Relaxed surfaces of ZnIn3RhPd3 (P4/nmm)

Miller indices refer to the conventional cell with roughly a = 4.4 Å, c = 13.6 Å. A slab's termination, or an adsorbate's site, needn't be the most stable one. Unless it was free, the lattice is the bulk crystal's, which may come from another functional.

A (114) slab (24 In, 24 Pd, 8 Rh and 8 Zn atoms), relaxed in RPBE:
64
Lattice="6.4864 0 0 0 18.5226 0 0 0 21.6023" pbc="T T F"
In 0.015 2.18 7.047
In 3.228 2.18 7.047
In 3.26 7.026 7.001
In 6.469 7.026 7.001
Pd 1.622 4.635 7.211
Pd 4.865 4.557 7.193
In 0.012 11.807 7.23
In 3.232 11.807 7.23
Pd 1.622 9.374 7.344
Pd 4.865 9.425 7.386
Pd 4.865 18.333 7.385
Zn 0.067 16.177 7.459
Zn 3.176 16.177 7.459
Rh 1.622 18.415 7.5
Rh 1.622 14.014 7.711
Pd 4.865 14.071 7.681
In 3.25 4.718 9.439
In 6.479 4.718 9.439
In 3.26 0.031 9.621
In 6.47 0.031 9.621
In 0.012 9.464 9.621
In 3.231 9.464 9.621
Pd 1.622 7.103 9.69
Pd 4.865 7.099 9.666
Rh 4.865 11.75 9.7
Pd 1.622 16.177 9.691
Rh 4.865 16.197 9.675
Pd 1.622 2.375 9.791
Pd 1.622 11.792 9.77
Zn 0.014 13.965 9.751
Zn 3.229 13.965 9.751
Pd 4.865 2.404 9.862
Pd 1.622 4.761 11.74
Pd 4.865 4.79 11.811
Pd 4.865 13.896 11.832
Pd 1.622 0.066 11.937
Pd 4.865 0.063 11.912
Rh 1.622 9.491 11.927
Pd 4.865 9.511 11.912
Zn 3.257 11.723 11.852
Zn 6.472 11.723 11.852
Rh 1.622 13.938 11.902
In 0.016 7.134 11.982
In 3.227 7.134 11.982
In 3.256 16.224 11.981
In 6.474 16.224 11.981
In 0.007 2.447 12.163
In 3.236 2.447 12.163
Pd 1.622 11.617 13.921
Rh 4.865 11.674 13.891
Rh 4.865 7.273 14.103
Zn 3.31 9.511 14.143
Zn 6.419 9.511 14.143
Pd 1.622 7.355 14.217
Pd 1.622 16.263 14.216
Pd 4.865 16.314 14.258
Pd 4.865 2.531 14.392
Pd 1.622 2.608 14.409
In 3.255 13.881 14.373
In 6.475 13.881 14.373
In 0.017 0.139 14.602
In 3.226 0.139 14.602
In 3.258 4.986 14.556
In 6.472 4.986 14.556

A (114) slab with H added as an adsorbate (1 H, 24 In, 24 Pd, 8 Rh and 8 Zn atoms), relaxed in RPBE with the first 32 atoms held:
65
Lattice="6.4864 0 0 0 18.5226 0 0 0 21.6023" pbc="T T F"
In 0.015 2.18 5.797
In 3.228 2.18 5.797
In 3.26 7.026 5.751
In 6.469 7.026 5.751
Pd 4.865 4.557 5.943
Pd 1.622 4.635 5.961
In 0.012 11.807 5.98
In 3.232 11.807 5.98
Pd 1.622 9.374 6.094
Pd 4.865 9.425 6.136
Pd 4.865 18.333 6.135
Zn 0.067 16.177 6.209
Zn 3.176 16.177 6.209
Rh 1.622 18.415 6.25
Pd 4.865 14.071 6.431
Rh 1.622 14.014 6.461
In 3.25 4.718 8.189
In 6.479 4.718 8.189
In 3.26 0.031 8.371
In 6.47 0.031 8.371
Pd 1.622 7.103 8.44
Pd 4.865 7.099 8.416
In 0.012 9.464 8.371
In 3.231 9.464 8.371
Pd 1.622 16.177 8.441
Rh 4.865 16.197 8.425
Pd 1.622 2.375 8.541
Pd 1.622 11.792 8.52
Rh 4.865 11.75 8.45
Zn 0.014 13.965 8.501
Zn 3.229 13.965 8.501
Pd 4.865 2.404 8.612
Pd 1.621 4.772 10.498
Pd 4.865 4.796 10.575
Zn 0.006 11.726 10.602
Zn 3.236 11.726 10.6
Pd 4.864 13.871 10.569
Pd 1.622 0.068 10.71
Pd 4.864 0.074 10.686
In 0.019 7.143 10.74
In 3.224 7.143 10.74
Rh 1.622 9.508 10.692
Pd 4.865 9.526 10.653
Rh 1.621 13.953 10.662
In 3.262 16.228 10.725
In 6.468 16.228 10.725
In 0.008 2.463 10.917
In 3.235 2.463 10.917
Pd 1.622 11.66 12.683
Rh 4.86 11.712 12.705
Rh 4.865 7.276 12.847
Zn 3.325 9.546 12.894
Zn 6.405 9.547 12.891
Pd 1.622 7.417 12.977
Pd 1.621 16.293 12.962
Pd 4.865 16.344 13.001
In 3.262 13.923 13.129
In 6.467 13.92 13.124
Pd 1.622 2.62 13.169
Pd 4.865 2.555 13.152
In 3.249 5.014 13.336
In 6.481 5.014 13.336
In 0.014 0.165 13.382
In 3.23 0.164 13.382
H 4.854 11.215 14.22

A (114) slab with H added as an adsorbate (1 H, 24 In, 24 Pd, 8 Rh and 8 Zn atoms), relaxed in RPBE with the first 32 atoms held:
65
Lattice="6.4864 0 0 0 18.5226 0 0 0 21.6023" pbc="T T F"
In 0.015 2.18 5.797
In 3.228 2.18 5.797
In 3.26 7.026 5.751
In 6.469 7.026 5.751
Pd 4.865 4.557 5.943
Pd 1.622 4.635 5.961
In 0.012 11.807 5.98
In 3.232 11.807 5.98
Pd 1.622 9.374 6.094
Pd 4.865 9.425 6.136
Pd 4.865 18.333 6.135
Zn 0.067 16.177 6.209
Zn 3.176 16.177 6.209
Rh 1.622 18.415 6.25
Pd 4.865 14.071 6.431
Rh 1.622 14.014 6.461
In 3.25 4.718 8.189
In 6.479 4.718 8.189
In 3.26 0.031 8.371
In 6.47 0.031 8.371
Pd 1.622 7.103 8.44
Pd 4.865 7.099 8.416
In 0.012 9.464 8.371
In 3.231 9.464 8.371
Pd 1.622 16.177 8.441
Rh 4.865 16.197 8.425
Pd 1.622 2.375 8.541
Pd 1.622 11.792 8.52
Rh 4.865 11.75 8.45
Zn 0.014 13.965 8.501
Zn 3.229 13.965 8.501
Pd 4.865 2.404 8.612
Pd 1.62 4.752 10.5
Pd 4.866 4.839 10.625
Pd 4.865 9.503 10.649
Zn 3.25 11.713 10.605
Zn 6.48 11.713 10.605
Pd 4.865 13.893 10.579
Pd 1.622 0.069 10.702
Pd 4.865 0.068 10.68
In 0.027 7.132 10.735
In 3.216 7.131 10.733
Rh 1.622 9.457 10.688
Rh 1.622 13.934 10.659
In 3.256 16.222 10.726
In 6.473 16.223 10.726
In 0.004 2.451 10.915
In 3.24 2.452 10.914
Rh 4.865 11.643 12.634
Pd 1.621 11.552 12.68
Rh 4.861 7.156 12.913
Zn 3.332 9.446 12.898
Zn 6.4 9.447 12.897
Pd 1.624 7.287 12.98
Pd 1.621 16.227 12.958
Pd 4.865 16.263 12.998
In 3.247 13.835 13.11
In 6.482 13.835 13.11
Pd 1.622 2.538 13.173
Pd 4.865 2.462 13.156
In 3.254 4.912 13.345
In 6.477 4.914 13.343
In 0.014 0.089 13.378
In 3.23 0.089 13.376
H 4.848 7.891 14.333

A (114) slab with H added as an adsorbate (1 H, 24 In, 24 Pd, 8 Rh and 8 Zn atoms), relaxed in RPBE with the first 32 atoms held:
65
Lattice="6.4864 0 0 0 18.5226 0 0 0 21.6023" pbc="T T F"
In 0.015 2.18 5.797
In 3.228 2.18 5.797
In 3.26 7.026 5.751
In 6.469 7.026 5.751
Pd 4.865 4.557 5.943
Pd 1.622 4.635 5.961
In 0.012 11.807 5.98
In 3.232 11.807 5.98
Pd 1.622 9.374 6.094
Pd 4.865 9.425 6.136
Pd 4.865 18.333 6.135
Zn 0.067 16.177 6.209
Zn 3.176 16.177 6.209
Rh 1.622 18.415 6.25
Pd 4.865 14.071 6.431
Rh 1.622 14.014 6.461
In 3.25 4.718 8.189
In 6.479 4.718 8.189
In 3.26 0.031 8.371
In 6.47 0.031 8.371
Pd 1.622 7.103 8.44
Pd 4.865 7.099 8.416
In 0.012 9.464 8.371
In 3.231 9.464 8.371
Pd 1.622 16.177 8.441
Rh 4.865 16.197 8.425
Pd 1.622 2.375 8.541
Pd 1.622 11.792 8.52
Rh 4.865 11.75 8.45
Zn 0.014 13.965 8.501
Zn 3.229 13.965 8.501
Pd 4.865 2.404 8.612
Pd 1.603 4.766 10.51
Pd 4.867 4.813 10.587
Zn 3.254 11.722 10.595
Zn 6.472 11.72 10.606
Pd 4.865 13.901 10.58
Pd 1.628 0.078 10.709
Pd 4.859 0.067 10.678
In 0.023 7.142 10.714
Rh 1.625 9.476 10.673
Pd 4.861 9.499 10.658
Rh 1.622 13.944 10.654
In 3.255 16.227 10.726
In 6.474 16.23 10.724
In 3.221 7.128 10.795
In 0.005 2.432 10.91
In 3.239 2.47 10.914
Rh 4.848 11.665 12.639
Pd 1.629 11.6 12.669
Rh 4.989 7.177 12.921
Zn 3.307 9.482 12.885
Zn 6.406 9.545 12.886
Pd 1.613 16.243 12.961
Pd 4.87 16.284 13.001
Pd 1.544 7.31 13.051
In 3.247 13.87 13.118
In 6.474 13.856 13.113
Pd 1.638 2.539 13.174
Pd 4.855 2.462 13.157
In 6.48 4.849 13.248
In 0.016 0.099 13.396
In 3.227 0.094 13.368
In 3.259 4.947 13.409
H 6.35 7.724 13.86
